Relaxed structures: amorphous In57Ge22Sn13Si8 oxide

A learned potential made each cell by melting and quenching, and DFT then relaxed it at 0 K.

A cell of the glass, with its volume free (Ge8In22O65Si3Sn5), relaxed in r2SCAN+rVV10:
103
Lattice="10.994 0 0 0 10.994 0 0 0 10.994" pbc="T T T"
In 1.147 10.457 0.045
Si 10.854 2.478 0.126
O 9.318 3.09 0.077
O 7.842 7.004 0.114
O 4.694 7.648 0.317
O 10.629 0.859 0.389
O 3.61 4.726 0.352
O 5.037 10.782 0.671
O 2.658 1.143 0.78
O 10.53 6.743 0.913
Si 4.862 3.779 0.955
O 6.286 4.511 1.087
O 2.788 9.617 1.218
O 0.566 3.336 1.266
O 7.527 1.63 1.428
In 9.15 8.143 1.37
Si 3.643 0.047 1.518
In 6.248 6.562 1.48
O 7.843 9.695 1.652
O 8.782 4.812 1.849
Sn 3.16 7.604 1.778
In 2.273 4.071 1.933
O 10.707 9.588 1.859
In 9.253 0.221 2.019
Ge 8.407 3.086 1.983
O 4.256 3.305 2.395
O 1.705 6.041 2.5
O 4.458 6.307 2.616
O 9.719 2.091 2.777
O 7.822 7.258 2.819
O 3.744 0.294 3.1
O 5.342 8.96 3.422
O 2.595 8.374 3.511
Sn 7.233 9.211 3.634
In 0.77 9.301 3.646
O 7.749 3.416 3.707
O 2.013 3.164 3.805
In 8.556 5.473 3.818
Ge 0.803 6.03 4.049
O 8.221 10.963 3.953
O 10.595 4.739 4.149
O 0.716 0.262 4.182
In 3.764 2.137 4.209
In 0.178 2.469 4.156
O 10.72 7.502 4.22
O 6.413 5.687 4.628
In 4.246 5.854 4.609
In 3.867 9.71 4.72
In 7.5 1.697 4.802
O 5.513 1.452 5.05
O 2.101 5.942 5.227
O 7.923 8.384 5.279
O 4.003 3.964 5.53
O 3.132 0.633 5.827
O 1.944 9.233 5.842
O 4.19 7.521 5.911
O 8.801 5.893 6.012
O 0.17 1.843 6.147
Sn 1.121 0.045 6.219
Ge 7.031 5.706 6.236
Sn 9.628 8.04 6.154
O 5.255 9.82 6.395
O 10.339 9.891 6.408
O 7.455 1.329 6.876
In 2.21 7.382 6.859
In 5.131 0.848 6.99
O 6.787 4.163 7.006
O 0.14 7.02 7.005
Sn 2.857 3.937 7.135
O 6.382 6.96 7.237
O 0.808 4.03 7.267
Ge 5.144 8.305 7.302
In 10.218 5.264 7.735
O 2.316 2.129 7.884
Ge 0.432 2.327 7.965
O 2.897 5.675 8.046
O 9.648 2.91 8.053
O 8.89 8.29 8.079
O 0.362 0.46 8.232
O 4.524 3.172 8.21
Ge 8.258 1.902 8.314
O 3.667 8.103 8.412
In 9.796 10.077 8.519
Ge 6.017 4.023 8.597
O 8.493 5.412 8.895
O 6.046 8.815 8.866
O 5.127 0.532 9.043
In 7.398 7.227 9.11
O 7.091 2.799 9.328
O 8.385 0.479 9.375
O 5.741 5.521 9.439
O 0.111 5.765 9.623
O 2.619 10.568 9.572
In 3.303 1.611 9.712
O 0.727 2.655 9.762
In 3.787 6.259 9.817
In 4.4 9.532 9.973
O 10.98 8.892 10.055
Ge 0.478 7.221 10.494
In 6.466 1.107 10.69
In 9.262 5.214 10.838
O 4.92 2.555 10.883
O 2.177 7.258 10.936

A cell of the glass, with its volume free (Ge8In20O62Si3Sn5), relaxed in r2SCAN+rVV10:
98
Lattice="10.8121 0 0 0 10.8121 0 0 0 10.8121" pbc="T T T"
Ge 3.47 3.518 0.146
O 9.738 4.397 0.171
Ge 10.195 6.041 0.622
O 3.868 1.772 1.019
O 5.644 6.951 1.233
In 0.267 2.954 1.259
Sn 4.028 8.259 1.302
O 2.586 9.641 1.279
Ge 5.943 5.134 1.498
O 8.79 6.737 1.46
O 5.386 9.858 1.47
In 5.85 1.753 1.713
O 4.371 4.266 1.706
O 1.059 0.935 1.759
O 7.036 3.547 1.811
O 0.624 5.373 1.766
O 2.865 6.748 1.9
O 7.398 0.541 2.594
Si 1.519 6.42 2.683
In 1.043 9.78 2.667
O 0.539 7.723 2.82
In 2.807 1.57 2.889
O 9.544 2.678 2.886
O 1.75 3.355 2.909
Ge 6.441 9.852 2.856
O 6.552 5.536 3.198
O 7.328 8.397 3.321
O 9.93 9.976 3.425
In 9.36 7.406 3.45
O 4.395 8.279 3.524
O 4.82 2.275 3.606
In 8.094 4.118 3.629
Sn 9.176 0.929 3.754
In 3.651 4.245 3.819
O 9.702 5.309 3.916
O 2.496 10.718 3.949
O 1.849 5.693 4.143
Sn 5.819 7.083 4.223
O 5.567 10.347 4.357
In 0.434 3.961 4.531
O 4.445 5.797 4.929
Sn 3.72 9.624 5.04
O 2.002 8.466 5.109
O 10.446 1.855 5.197
O 2.695 2.932 5.248
O 7.217 3.133 5.237
O 7.904 0.466 5.254
In 5.96 1.423 5.286
O 9.601 7.878 5.453
O 6.817 7.676 5.784
In 8.192 9.355 5.874
In 2.877 6.763 6.049
O 4.18 0.579 6.244
O 1.553 0.534 6.505
Ge 2.849 1.7 6.47
In 0.434 8.649 6.485
Si 10.8 1.004 6.558
O 0.634 4.372 6.564
O 8.569 4.955 6.555
O 4.218 8.458 6.606
O 10.099 10.357 6.57
Ge 7.288 3.668 7.01
O 6.107 2.192 7.317
O 6.118 4.955 7.336
O 3.266 5.313 7.533
In 7.503 6.664 7.462
O 1.527 7.407 7.652
Ge 1.926 4.188 7.756
O 10.544 1.901 7.895
O 8.207 8.72 7.853
O 2.675 2.6 7.971
In 9.846 4.707 8.226
O 8.25 3.295 8.513
O 6.275 10.322 8.485
In 4.619 8.97 8.593
O 8.661 0.281 8.881
O 5.902 7.227 8.897
Sn 5.461 1.363 9.045
In 4.964 5.283 8.991
Si 7.764 9.777 9.019
O 0.932 4.814 9.072
O 8.709 6.241 9.149
O 3.872 0.157 9.275
Ge 10.179 0.943 9.394
In 1.934 6.739 9.627
O 0.693 10.681 9.617
O 4.697 3.174 9.68
O 3.534 8.051 10.108
O 3.332 5.221 10.313
O 7.711 9.132 10.475
O 6.681 1.574 10.607
In 7.995 3.239 10.598
O 6.587 5.032 10.628
In 7.378 7.138 10.589
O 0.235 7.271 10.592
In 2.322 0.478 10.723
O 1.881 2.794 10.701
O 9.719 1.9 10.776

A cell of the glass, with its volume free (Ge8In22O65Si3Sn5), relaxed in r2SCAN+rVV10:
103
Lattice="11.1156 0 0 0 11.1156 0 0 0 11.1156" pbc="T T T"
In 8.231 2.327 0.246
O 10.735 2.901 0.251
O 4.531 4.282 0.279
Ge 0.07 4.57 0.275
Ge 3.188 5.388 0.299
O 6.273 8.521 0.302
O 8.139 0.202 0.493
In 7.503 6.196 0.643
O 3.398 1.749 0.71
O 8.494 4.383 0.734
O 2.574 9.488 0.682
In 0.441 9.781 0.976
Ge 4.596 2.904 1.429
O 6.323 2.664 1.475
O 0.777 0.73 1.553
In 3.978 11.008 1.634
O 9.732 9.476 1.831
O 11.011 5.152 1.907
O 3 6.013 1.934
Ge 6.049 8.487 2.051
O 6.137 6.731 2.229
O 8.834 2.22 2.379
In 2.752 8.009 2.381
In 9.059 0.13 2.56
O 4.489 9.118 2.553
Sn 9.312 4.312 2.66
O 8.772 6.405 2.682
O 0.903 8.621 2.778
O 7.235 9.504 2.797
O 4.061 3.355 3.028
O 5.124 0.912 3.086
Si 1.085 0.99 3.112
In 10.082 7.953 3.278
O 2.528 0.305 3.447
In 6.811 2.193 3.48
O 1.154 2.579 3.478
O 7.611 4.239 3.784
O 10.952 0.341 3.942
In 3.186 4.97 3.882
In 7.213 6.312 4.135
O 7.804 0.339 4.274
O 2.948 7.128 4.408
O 10.142 3.892 4.48
Ge 7.448 9.684 4.64
In 3.92 1.351 4.752
Si 0.571 3.429 4.768
O 5.126 5.644 4.785
O 6.234 8.205 4.768
O 8.904 8.724 4.839
O 1.483 4.73 4.937
O 11.05 6.947 4.853
O 6.375 2.738 5.5
Sn 4.614 7.476 5.629
Sn 1.518 7.934 5.713
O 3.573 3.169 5.819
O 8.397 6.056 5.892
In 0.517 0.246 5.96
In 8.279 3.913 6.007
O 5.173 0.292 6.079
O 0.586 2.456 6.083
O 3.328 8.885 6.183
O 0.387 9.384 6.271
O 7.349 10.048 6.419
O 2.521 0.658 6.496
In 5.18 4.331 6.478
Sn 10.416 6.168 6.59
In 7.036 1.013 6.704
O 8.786 2.044 6.673
O 1.163 6.714 7.247
O 4.994 6.516 7.299
O 9.947 4.46 7.354
In 3.922 10.517 7.423
In 8.434 8.793 7.516
In 2.764 2.519 7.64
O 10.64 0.418 7.747
O 6.801 4.08 7.814
In 10.441 2.583 7.929
O 9.722 7.353 8.16
O 4.2 4.036 8.472
O 6.584 0.318 8.802
O 4.027 1.118 8.849
O 1.219 2.523 8.948
O 6.819 8.641 8.865
O 3.928 9.079 8.92
In 5.254 7.364 9.187
Ge 5.78 4.126 9.269
O 9.039 9.871 9.332
Ge 10.1 0.151 9.368
O 9.255 1.702 9.569
Si 5.41 1.053 9.691
Ge 10.138 7.173 9.902
In 2.307 8.495 9.912
O 6.1 2.533 10.039
O 10.695 5.518 9.998
O 6.267 5.666 10.041
O 0.457 11.012 10.298
O 3.466 6.768 10.369
Sn 7.203 10.013 10.359
O 0.382 8.178 10.464
In 1.389 1.857 10.918
O 8.773 7.532 10.87
O 5.385 0.025 10.975
O 1.832 4.343 11.087

A cell of the glass, with its volume free (Ge9In20O62Si3Sn4), relaxed in r2SCAN+rVV10:
98
Lattice="10.7898 0 0 0 10.7898 0 0 0 10.7898" pbc="T T T"
O 0.648 7.675 0.079
Ge 7.525 8.829 0.236
In 2.093 9.302 0.242
O 8.335 10.426 0.26
O 8.078 2.208 0.398
O 3.427 0.072 0.552
O 6.729 7.143 0.583
Ge 3.032 3.892 0.676
O 1.515 4.822 0.886
O 5.637 1.206 1.063
In 4.868 8.365 1.269
O 8.857 8.092 1.352
Ge 10.577 8.218 1.538
O 0.427 9.848 1.527
O 9.36 4.645 1.731
O 6.378 4.843 1.72
O 3.774 5.384 1.808
O 3.727 2.872 1.903
Ge 3.799 1.091 2.006
O 10.511 2.011 1.98
O 6.74 9.365 2.002
In 8.086 6.285 2.12
O 2.966 8.418 2.251
Ge 6.458 0.301 2.358
Si 5.156 5.425 2.672
In 1.731 5.876 2.676
Ge 10.259 3.519 2.794
O 0.051 7.074 2.799
O 5.384 7.034 2.925
O 4.787 10.692 3.002
O 2.355 1.004 3.066
In 0.388 0.392 3.18
O 7.348 1.3 3.498
O 0.972 4.123 3.544
Ge 2.872 8.394 4.027
O 5.205 4.732 4.126
O 7.936 6.672 4.132
O 9.695 10.152 4.244
O 4.546 2.145 4.322
O 9.156 3.533 4.281
O 2.699 6.623 4.336
O 1.421 9.307 4.374
In 6.408 2.99 4.615
In 6.265 7.901 4.646
In 2.523 2.469 4.699
O 0.522 1.804 4.97
O 4.239 8.838 4.987
O 6.625 9.807 5.083
In 4.856 0.174 5.189
In 8.188 0.22 5.535
Sn 10.622 8.897 5.537
In 8.91 5.592 5.598
O 10.604 6.917 5.61
Ge 10.098 2.8 5.736
In 3.994 5.59 5.742
O 3.026 0.716 5.958
O 6.418 1.464 6.131
O 2.583 4.048 6.186
O 5.753 6.648 6.214
O 7.261 4.293 6.268
O 10.382 4.346 6.527
O 9.051 1.772 6.623
O 9.084 9.434 6.777
In 1.137 5.829 6.863
O 2.921 6.964 6.999
O 0.902 9.56 7.173
O 4.939 4.334 7.374
Ge 6.444 5.522 7.48
O 8.134 6.376 7.565
Sn 2.305 0.118 7.652
In 6.38 2.579 7.845
O 1.563 2.004 7.955
Sn 3.175 3.486 8.307
O 10.587 6.915 8.371
O 3.853 9.92 8.418
O 4.422 1.901 8.502
In 4.054 7.822 8.477
O 1.905 4.99 8.632
In 10.078 9.791 8.578
O 5.717 6.605 8.773
Si 9.022 6.915 8.83
O 6.977 0.954 9.095
O 6.995 4.257 9.077
O 9.604 0.986 9.301
O 8.603 8.415 9.406
O 1.154 10.644 9.548
Sn 0.596 1.912 9.758
O 10.487 3.662 9.756
In 5.011 0.356 9.877
In 0.559 5.674 10.047
O 4.099 4.345 10.115
Si 8.189 0.983 10.189
O 9.028 5.974 10.169
O 5.906 9.285 10.305
O 2.35 2.596 10.366
In 8.632 3.979 10.534
In 5.785 5.441 10.474
O 3.503 7.831 10.479

A cell of the glass, with its volume free (Ge8In22O65Si3Sn5), relaxed in r2SCAN+rVV10:
103
Lattice="11.0287 0 0 0 11.0287 0 0 0 11.0287" pbc="T T T"
Ge 9.065 9.874 0.047
O 4.336 0.074 0.242
O 8.067 0.241 0.21
O 1.704 0.296 0.3
O 0.403 3.168 0.349
In 9.306 4.129 0.414
In 0.896 6.413 0.457
O 6.215 1.972 0.58
In 2.642 3.856 0.642
O 4.811 7.147 0.555
O 7.247 4.626 0.651
O 4.687 4.216 1.033
O 10.438 10.344 1.137
O 10.241 5.699 1.323
O 1.559 8.337 1.292
In 0.059 1.424 1.438
O 9.219 2.372 1.462
O 2.328 5.639 1.747
In 3.155 0.316 2.008
In 7.561 1.403 2.064
O 2.28 2.278 2.072
In 3.559 7.361 2.193
O 9.27 8.116 2.233
O 6.919 10.337 2.409
In 6.205 5.139 2.557
O 4.095 9.422 2.713
In 0.125 9.165 2.765
In 9.801 6.191 3.316
O 5.463 6.927 3.275
O 4.776 0.857 3.425
O 8.138 4.966 3.413
Ge 5.44 10.272 3.406
O 1.652 10.541 3.407
Sn 8.106 9.05 3.501
O 10.991 1.679 3.557
In 1.406 3.16 3.79
O 9.568 10.293 3.942
O 5.879 3.656 4.032
O 7.951 1.723 4.106
O 0.185 7.619 4.122
O 3.119 4.235 4.28
O 10.926 4.554 4.296
O 3.048 7.117 4.345
O 8.389 7.497 4.684
O 6.36 9.417 4.714
Sn 9.641 1.048 4.936
O 2.556 1.69 5.042
In 4.551 2.433 5.007
In 7.747 3.7 5.021
Ge 1.82 0.114 5.078
Si 2.981 5.62 5.072
In 5.092 7.533 5.282
In 1.258 7.966 5.785
O 0.284 0.307 5.919
O 1.573 5.746 5.887
O 2.491 9.777 5.975
O 9.628 2.915 6.097
O 5.802 1.059 6.248
O 4.099 5.8 6.233
O 6.574 6.263 6.172
Si 8.059 6.932 6.167
Sn 10.814 4.669 6.312
O 9.048 5.652 6.288
O 8.748 0.239 6.65
O 4.879 9.027 6.826
In 6.762 10.321 6.862
O 4.493 3.21 7.025
O 7.093 3.484 7.056
O 7.915 8.253 7.136
O 10.828 8.605 7.33
O 1.156 3.731 7.49
O 2.436 7.697 7.484
In 5.594 5.024 7.643
In 10.487 10.664 7.749
Ge 5.735 2.124 7.763
O 0.137 6.073 7.827
Ge 3.358 9.158 7.777
In 8.789 2.456 8.064
In 2.256 5.636 8.101
Si 10.641 7.443 8.496
O 4.735 0.808 8.679
O 7.149 1.389 8.666
O 10.647 1.491 8.704
O 2.173 10.349 8.674
O 6.919 9.749 8.875
O 4.112 5.833 9.005
O 9.162 7.134 9.024
O 6.388 6.914 9.133
Ge 7.687 8.13 9.094
O 5.733 3.571 9.294
Sn 0.586 3.182 9.357
O 9.649 3.898 9.357
O 4.018 8.755 9.433
O 10.155 9.845 9.656
Sn 3.122 0.731 9.821
O 2.56 2.598 9.815
O 0.661 7.65 9.759
Ge 4.784 7.227 9.884
O 1.581 4.994 10.023
In 6.232 0.218 10.241
In 1.075 9.506 10.578
O 7.994 8.511 10.874
Ge 5.959 3.606 11.014

A cell of the glass, with its volume free (Ge8In22O65Si3Sn5), relaxed in r2SCAN+rVV10:
103
Lattice="11.0438 0 0 0 11.0438 0 0 0 11.0438" pbc="T T T"
O 3.546 5.016 0.103
O 9.046 5.793 0.088
Sn 7.077 6.478 0.213
O 1.168 1.141 0.342
Ge 10.113 10.07 0.313
Si 2.704 3.642 0.357
O 5.122 7.169 0.393
O 10.957 8.407 0.371
In 6.498 9.699 0.488
O 6.731 0.882 0.582
O 8.591 9.686 1.132
O 6.787 4.583 1.178
Sn 8.754 4.097 1.268
O 10.528 3.039 1.51
In 3.038 6.66 1.476
In 10.322 6.804 1.47
Si 1.232 0.519 1.837
O 1.107 5.867 1.919
O 10.977 10.542 1.891
O 2.678 3.351 1.971
O 7.606 7.252 1.998
O 2.761 0.059 2.164
O 5.256 9.315 2.174
Ge 6.776 1.35 2.273
O 5.325 2.316 2.504
O 8.125 2.482 2.524
In 5.557 4.383 2.847
O 9.553 5.238 2.756
O 4.522 6.119 2.861
O 2.371 8.089 2.914
In 0.816 4.08 3.004
O 0.974 1.562 3.069
In 5.954 7.617 3.19
In 8.995 9.534 3.177
O 7.162 10.99 3.209
In 3.433 1.804 3.264
O 10.296 7.857 3.34
In 9.946 1.734 3.363
In 3.537 9.628 3.51
O 6.944 5.444 4.237
In 8.774 6.567 4.254
In 1.155 7.104 4.294
O 10.414 3.408 4.443
O 7.675 8.497 4.431
O 9.57 0.033 4.461
O 4.493 0.267 4.469
O 1.907 5.122 4.487
O 4.954 3.791 4.868
O 4.996 8.542 4.891
O 2.675 2.476 5.097
In 6.342 10.268 5.059
O 2.164 10.197 5.419
O 10.462 6.536 5.628
Ge 6.011 5.001 5.722
O 7.441 1.031 5.767
Sn 3.083 4.323 5.926
O 4.431 5.909 6.049
O 2.189 7.619 6.021
Ge 9.107 0.459 6.194
In 3.303 0.821 6.176
O 10.667 1.276 6.447
In 10.753 3.311 6.432
Si 2.297 9.092 6.615
O 6.787 6.398 6.664
O 6.899 3.794 6.806
Sn 5.11 7.711 6.774
O 5.273 1.04 7.129
O 1.441 4.068 7.128
O 9.444 10.056 7.081
O 6.479 9.261 7.152
Ge 6.774 2.058 7.304
O 3.821 9.338 7.263
Ge 10.501 6.338 7.382
O 9.702 4.712 7.517
O 3.909 3.7 7.765
O 8.431 1.607 7.915
O 1.261 9.341 7.858
O 2.314 0.904 7.958
O 9.102 7.158 8.136
In 0.293 0.148 8.157
In 7.873 5.374 8.174
O 0.786 6.495 8.445
In 8.294 9.059 8.513
In 5.301 10.527 8.465
O 4.601 7.072 8.601
In 2.123 2.837 8.723
O 0.09 2.052 9.069
O 6.357 2.433 9.104
O 7.229 10.697 9.444
In 4.949 4.023 9.557
In 0.86 8.163 9.583
O 10.324 9.859 9.555
O 6.555 5.293 9.666
Sn 7.949 1.467 9.992
Ge 4.288 7.913 10.078
O 7.294 8.17 10.175
O 4.715 9.642 10.192
O 3.562 2.63 10.412
O 9.017 3.134 10.499
O 1.213 3.693 10.681
O 2.629 7.808 10.662
Ge 10.879 2.314 10.842
O 9.64 0.814 11.019
